Relaxed structures: Ca3PtZn8

In Ca3PtZn8, one Zn atom in 32 (6-fold site) was replaced by Cu, Ag or In. All runs used one cell of 48 atoms, in which the atoms and the lattice relaxed.

Ca3PtZn8 (R-3m), relaxed in r2SCAN:
{"group": "R-3m", "cell": {"a": 5.384, "c": 25.799}, "sites": [["Ca", "3a", 0, 0, 0], ["Ca", "6c", 0, 0, 0.1446], ["Pt", "3b", 0, 0, 0.5], ["Zn", "6c", 0, 0, 0.3325], ["Zn", "18h", 0.002, 0.501, 0.0817]]}

Ca3PtZn8 (R-3m), relaxed in PBEsol:
{"group": "R-3m", "cell": {"a": 5.347, "c": 25.621}, "sites": [["Ca", "3a", 0, 0, 0], ["Ca", "6c", 0, 0, 0.1445], ["Pt", "3b", 0, 0, 0.5], ["Zn", "6c", 0, 0, 0.3326], ["Zn", "18h", 0.0013, 0.5007, 0.0818]]}

Ca3PtZn8 (R-3m), relaxed in HSE06:
{"group": "R-3m", "cell": {"a": 5.471, "c": 26.106}, "sites": [["Ca", "3a", 0, 0, 0], ["Ca", "6c", 0, 0, 0.1446], ["Pt", "3b", 0, 0, 0.5], ["Zn", "6c", 0, 0, 0.3321], ["Zn", "18h", 0.0038, 0.5019, 0.0825]]}

Ca3PtZn8 (R-3m), relaxed in HISS:
{"group": "R-3m", "cell": {"a": 5.456, "c": 26.021}, "sites": [["Ca", "3a", 0, 0, 0], ["Ca", "6c", 0, 0, 0.1448], ["Pt", "3b", 0, 0, 0.5], ["Zn", "6c", 0, 0, 0.3318], ["Zn", "18h", 0.0049, 0.5025, 0.0823]]}

Cu substituting for Zn (6-fold site) in Ca3PtZn8 (R-3m), 1 in 32, relaxed in r2SCAN:
{"group": "R3m", "cell": {"a": 10.746, "c": 25.801}, "sites": [["Ca", "3a", 0, 0, 0.1452], ["Ca", "3a", 0, 0, 0.8553], ["Ca", "3a", 0, 0, 0.9998], ["Ca", "9b", 0.0002, 0.5001, 0.1446], ["Ca", "9b", 0.0038, 0.5019, 0.0001], ["Ca", "9b", 0.1669, 0.3339, 0.1885], ["Cu", "3a", 0, 0, 0.3318], ["Pt", "3a", 0, 0, 0.4997], ["Pt", "9b", 0.1672, 0.3344, 0.8336], ["Zn", "3a", 0, 0, 0.6676], ["Zn", "9b", 0.0006, 0.5003, 0.6677], ["Zn", "9b", 0.0007, 0.5003, 0.3326], ["Zn", "9b", 0.0827, 0.1655, 0.5851], ["Zn", "9b", 0.084, 0.168, 0.7483], ["Zn", "9b", 0.163, 0.0815, 0.4133], ["Zn", "9b", 0.1669, 0.0834, 0.2529], ["Zn", "18c", 0.001, 0.2506, 0.9183], ["Zn", "18c", 0.0839, 0.4163, 0.7484]]}

Cu substituting for Zn (6-fold site) in Ca3PtZn8 (R-3m), 1 in 32, relaxed in PBEsol:
{"group": "R3m", "cell": {"a": 10.675, "c": 25.605}, "sites": [["Ca", "3a", 0, 0, 0.1451], ["Ca", "3a", 0, 0, 0.8554], ["Ca", "3a", 0, 0, 0.9999], ["Ca", "9b", 0.0002, 0.5001, 0.1445], ["Ca", "9b", 0.0038, 0.5019, 0], ["Ca", "9b", 0.167, 0.3339, 0.1886], ["Cu", "3a", 0, 0, 0.3318], ["Pt", "3a", 0, 0, 0.4997], ["Pt", "9b", 0.1671, 0.3343, 0.8336], ["Zn", "3a", 0, 0, 0.6676], ["Zn", "9b", 0.0004, 0.5002, 0.6676], ["Zn", "9b", 0.0006, 0.5003, 0.3326], ["Zn", "9b", 0.0829, 0.1658, 0.585], ["Zn", "9b", 0.0838, 0.1677, 0.7485], ["Zn", "9b", 0.1634, 0.0817, 0.4135], ["Zn", "9b", 0.1666, 0.0833, 0.2527], ["Zn", "18c", 0.0006, 0.2505, 0.9182], ["Zn", "18c", 0.0837, 0.4164, 0.7486]]}

Cu substituting for Zn (6-fold site) in Ca3PtZn8 (R-3m), 1 in 32, relaxed in HSE06:
{"group": "R3m", "cell": {"a": 10.914, "c": 26.136}, "sites": [["Ca", "3a", 0, 0, 0.1453], ["Ca", "3a", 0, 0, 0.8553], ["Ca", "3a", 0, 0, 0], ["Ca", "9b", 0.0003, 0.5001, 0.1446], ["Ca", "9b", 0.0039, 0.5019, 0], ["Ca", "9b", 0.167, 0.334, 0.1885], ["Cu", "3a", 0, 0, 0.3315], ["Pt", "3a", 0, 0, 0.4997], ["Pt", "9b", 0.1671, 0.3343, 0.8335], ["Zn", "3a", 0, 0, 0.6678], ["Zn", "9b", 0.0007, 0.5004, 0.6681], ["Zn", "9b", 0.001, 0.5005, 0.3322], ["Zn", "9b", 0.0824, 0.1647, 0.5842], ["Zn", "9b", 0.0843, 0.1686, 0.7492], ["Zn", "9b", 0.1624, 0.0812, 0.4142], ["Zn", "9b", 0.1674, 0.0837, 0.2521], ["Zn", "18c", 0.0019, 0.2512, 0.9175], ["Zn", "18c", 0.0845, 0.4161, 0.7493]]}

Cu substituting for Zn (6-fold site) in Ca3PtZn8 (R-3m), 1 in 32, relaxed in HISS:
{"group": "R3m", "cell": {"a": 10.884, "c": 26.059}, "sites": [["Ca", "3a", 0, 0, 0.1454], ["Ca", "3a", 0, 0, 0.8552], ["Ca", "3a", 0, 0, 0.9999], ["Ca", "9b", 0.0003, 0.5001, 0.1447], ["Ca", "9b", 0.0038, 0.5019, 0], ["Ca", "9b", 0.167, 0.3339, 0.1884], ["Cu", "3a", 0, 0, 0.3313], ["Pt", "3a", 0, 0, 0.4997], ["Pt", "9b", 0.1671, 0.3342, 0.8335], ["Zn", "3a", 0, 0, 0.668], ["Zn", "9b", 0.0006, 0.5003, 0.6683], ["Zn", "9b", 0.0009, 0.5005, 0.3319], ["Zn", "9b", 0.0821, 0.1642, 0.5845], ["Zn", "9b", 0.0845, 0.1691, 0.7489], ["Zn", "9b", 0.162, 0.081, 0.4142], ["Zn", "9b", 0.1679, 0.0839, 0.2521], ["Zn", "18c", 0.0025, 0.2515, 0.9177], ["Zn", "18c", 0.0848, 0.4158, 0.7491]]}

Ag substituting for Zn (6-fold site) in Ca3PtZn8 (R-3m), 1 in 32, relaxed in r2SCAN:
{"group": "R3m", "cell": {"a": 10.769, "c": 25.925}, "sites": [["Ag", "3a", 0, 0, 0.3319], ["Ca", "3a", 0, 0, 0.1442], ["Ca", "3a", 0, 0, 0.8553], ["Ca", "3a", 0, 0, 0.9997], ["Ca", "9b", 0.167, 0.3339, 0.3335], ["Ca", "9b", 0.1671, 0.3343, 0.1887], ["Ca", "9b", 0.1672, 0.3344, 0.4782], ["Pt", "3a", 0, 0, 0.5005], ["Pt", "9b", 0.0003, 0.5001, 0.4997], ["Zn", "3a", 0, 0, 0.6675], ["Zn", "9b", 0.0008, 0.5004, 0.6676], ["Zn", "9b", 0.0828, 0.1655, 0.5853], ["Zn", "9b", 0.0837, 0.1675, 0.7482], ["Zn", "9b", 0.1667, 0.3334, 0.666], ["Zn", "9b", 0.1668, 0.0834, 0.4163], ["Zn", "9b", 0.171, 0.0855, 0.2499], ["Zn", "18c", 0.0003, 0.2494, 0.9183], ["Zn", "18c", 0.0836, 0.4156, 0.7484]]}

Ag substituting for Zn (6-fold site) in Ca3PtZn8 (R-3m), 1 in 32, relaxed in PBEsol:
{"group": "R3m", "cell": {"a": 10.696, "c": 25.731}, "sites": [["Ag", "3a", 0, 0, 0.332], ["Ca", "3a", 0, 0, 0.1441], ["Ca", "3a", 0, 0, 0.8554], ["Ca", "3a", 0, 0, 0.9998], ["Ca", "9b", 0.167, 0.3339, 0.3334], ["Ca", "9b", 0.1671, 0.3343, 0.1887], ["Ca", "9b", 0.1672, 0.3344, 0.4781], ["Pt", "3a", 0, 0, 0.5005], ["Pt", "9b", 0.0005, 0.5002, 0.4997], ["Zn", "3a", 0, 0, 0.6675], ["Zn", "9b", 0, 0.5, 0.3327], ["Zn", "9b", 0.0001, 0.5, 0.6675], ["Zn", "9b", 0.0829, 0.1659, 0.5852], ["Zn", "9b", 0.0837, 0.1673, 0.7484], ["Zn", "9b", 0.167, 0.0835, 0.4164], ["Zn", "9b", 0.1701, 0.0851, 0.2499], ["Zn", "18c", 0.0001, 0.2493, 0.9182], ["Zn", "18c", 0.0836, 0.4159, 0.7486]]}

Ag substituting for Zn (6-fold site) in Ca3PtZn8 (R-3m), 1 in 32, relaxed in HSE06:
{"group": "R3m", "cell": {"a": 10.937, "c": 26.244}, "sites": [["Ag", "3a", 0, 0, 0.3315], ["Ca", "3a", 0, 0, 0.1444], ["Ca", "3a", 0, 0, 0.8552], ["Ca", "3a", 0, 0, 0.9998], ["Ca", "9b", 0.1668, 0.3335, 0.3334], ["Ca", "9b", 0.1672, 0.3343, 0.4782], ["Ca", "9b", 0.1672, 0.3345, 0.1886], ["Pt", "3a", 0, 0, 0.5004], ["Pt", "9b", 0.0002, 0.5001, 0.4998], ["Zn", "3a", 0, 0, 0.6678], ["Zn", "9b", 0.0006, 0.5003, 0.3323], ["Zn", "9b", 0.0008, 0.5004, 0.668], ["Zn", "9b", 0.0824, 0.1648, 0.5844], ["Zn", "9b", 0.0841, 0.1683, 0.7492], ["Zn", "9b", 0.1655, 0.0827, 0.4169], ["Zn", "9b", 0.171, 0.0855, 0.2493], ["Zn", "18c", 0.0011, 0.2499, 0.9175], ["Zn", "18c", 0.0843, 0.4155, 0.7493]]}

Ag substituting for Zn (6-fold site) in Ca3PtZn8 (R-3m), 1 in 32, relaxed in HISS:
{"group": "R3m", "cell": {"a": 10.909, "c": 26.161}, "sites": [["Ag", "3a", 0, 0, 0.3312], ["Ca", "3a", 0, 0, 0.1445], ["Ca", "3a", 0, 0, 0.8551], ["Ca", "3a", 0, 0, 0.9998], ["Ca", "9b", 0.1668, 0.3335, 0.3334], ["Ca", "9b", 0.1672, 0.3343, 0.4784], ["Ca", "9b", 0.1672, 0.3345, 0.1885], ["Pt", "3a", 0, 0, 0.5004], ["Pt", "9b", 0.0003, 0.5001, 0.4998], ["Zn", "3a", 0, 0, 0.668], ["Zn", "9b", 0.0005, 0.5003, 0.332], ["Zn", "9b", 0.0008, 0.5004, 0.6683], ["Zn", "9b", 0.0821, 0.1642, 0.5846], ["Zn", "9b", 0.0844, 0.1687, 0.7489], ["Zn", "9b", 0.1651, 0.0825, 0.4168], ["Zn", "9b", 0.1718, 0.0859, 0.2494], ["Zn", "18c", 0.0016, 0.25, 0.9177], ["Zn", "18c", 0.0847, 0.4153, 0.7491]]}

In substituting for Zn (6-fold site) in Ca3PtZn8 (R-3m), 1 in 32, relaxed in r2SCAN:
{"group": "R3m", "cell": {"a": 10.813, "c": 25.92}, "sites": [["Ca", "3a", 0, 0, 0.1434], ["Ca", "3a", 0, 0, 0.8553], ["Ca", "3a", 0, 0, 0.9999], ["Ca", "9b", 0, 0.5, 0.8558], ["Ca", "9b", 0.1673, 0.3345, 0.4782], ["Ca", "9b", 0.1703, 0.3407, 0.3334], ["In", "3a", 0, 0, 0.333], ["Pt", "3a", 0, 0, 0.5006], ["Pt", "9b", 0.0019, 0.501, 0.4994], ["Zn", "3a", 0, 0, 0.6675], ["Zn", "9b", 0.0014, 0.5007, 0.6672], ["Zn", "9b", 0.0828, 0.1657, 0.585], ["Zn", "9b", 0.0837, 0.1673, 0.7483], ["Zn", "9b", 0.1675, 0.3349, 0.6659], ["Zn", "9b", 0.1722, 0.0861, 0.4188], ["Zn", "9b", 0.1725, 0.0862, 0.2483], ["Zn", "18c", 0.0839, 0.4157, 0.7484], ["Zn", "18c", 0.0847, 0.4179, 0.5848]]}

In substituting for Zn (6-fold site) in Ca3PtZn8 (R-3m), 1 in 32, relaxed in PBEsol:
{"group": "R3m", "cell": {"a": 10.741, "c": 25.739}, "sites": [["Ca", "3a", 0, 0, 0.1433], ["Ca", "3a", 0, 0, 0.8553], ["Ca", "3a", 0, 0, 0.9998], ["Ca", "9b", 0.0001, 0.5001, 0.8559], ["Ca", "9b", 0.1672, 0.3345, 0.4781], ["Ca", "9b", 0.1703, 0.3406, 0.3334], ["In", "3a", 0, 0, 0.3332], ["Pt", "3a", 0, 0, 0.5007], ["Pt", "9b", 0.0021, 0.501, 0.4994], ["Zn", "3a", 0, 0, 0.6674], ["Zn", "9b", 0.0011, 0.5006, 0.6672], ["Zn", "9b", 0.0831, 0.1661, 0.5848], ["Zn", "9b", 0.0835, 0.167, 0.7484], ["Zn", "9b", 0.1674, 0.3348, 0.6659], ["Zn", "9b", 0.1715, 0.0857, 0.2482], ["Zn", "9b", 0.1724, 0.0862, 0.4191], ["Zn", "18c", 0.0838, 0.416, 0.7486], ["Zn", "18c", 0.0847, 0.4178, 0.5846]]}

In substituting for Zn (6-fold site) in Ca3PtZn8 (R-3m), 1 in 32, relaxed in HSE06:
{"group": "R3m", "cell": {"a": 10.988, "c": 26.215}, "sites": [["Ca", "3a", 0, 0, 0.1434], ["Ca", "3a", 0, 0, 0.8552], ["Ca", "3a", 0, 0, 0.9998], ["Ca", "9b", 0.1667, 0.3334, 0.189], ["Ca", "9b", 0.1673, 0.3345, 0.4782], ["Ca", "9b", 0.17, 0.3401, 0.3334], ["In", "3a", 0, 0, 0.3322], ["Pt", "3a", 0, 0, 0.5006], ["Pt", "9b", 0.0019, 0.501, 0.4995], ["Zn", "3a", 0, 0, 0.6681], ["Zn", "9b", 0.0013, 0.5006, 0.6677], ["Zn", "9b", 0.0824, 0.1648, 0.5841], ["Zn", "9b", 0.0841, 0.1682, 0.7492], ["Zn", "9b", 0.1674, 0.3347, 0.6655], ["Zn", "9b", 0.1701, 0.085, 0.4193], ["Zn", "9b", 0.1729, 0.0865, 0.2476], ["Zn", "18c", 0.0007, 0.249, 0.9173], ["Zn", "18c", 0.0841, 0.4153, 0.7493]]}

In substituting for Zn (6-fold site) in Ca3PtZn8 (R-3m), 1 in 32, relaxed in HISS:
{"group": "R3m", "cell": {"a": 10.965, "c": 26.093}, "sites": [["Ca", "3a", 0, 0, 0.1436], ["Ca", "3a", 0, 0, 0.855], ["Ca", "3a", 0, 0, 0.9998], ["Ca", "9b", 0.1667, 0.3335, 0.1889], ["Ca", "9b", 0.1672, 0.3345, 0.4784], ["Ca", "9b", 0.17, 0.34, 0.3334], ["In", "3a", 0, 0, 0.3317], ["Pt", "3a", 0, 0, 0.5005], ["Pt", "9b", 0.0018, 0.5009, 0.4995], ["Zn", "3a", 0, 0, 0.6685], ["Zn", "9b", 0.0013, 0.5006, 0.6681], ["Zn", "9b", 0.082, 0.164, 0.5844], ["Zn", "9b", 0.0845, 0.169, 0.749], ["Zn", "9b", 0.1673, 0.3346, 0.6652], ["Zn", "9b", 0.1693, 0.0846, 0.4189], ["Zn", "9b", 0.1743, 0.0872, 0.248], ["Zn", "18c", 0.0013, 0.249, 0.9176], ["Zn", "18c", 0.0844, 0.4148, 0.749]]}
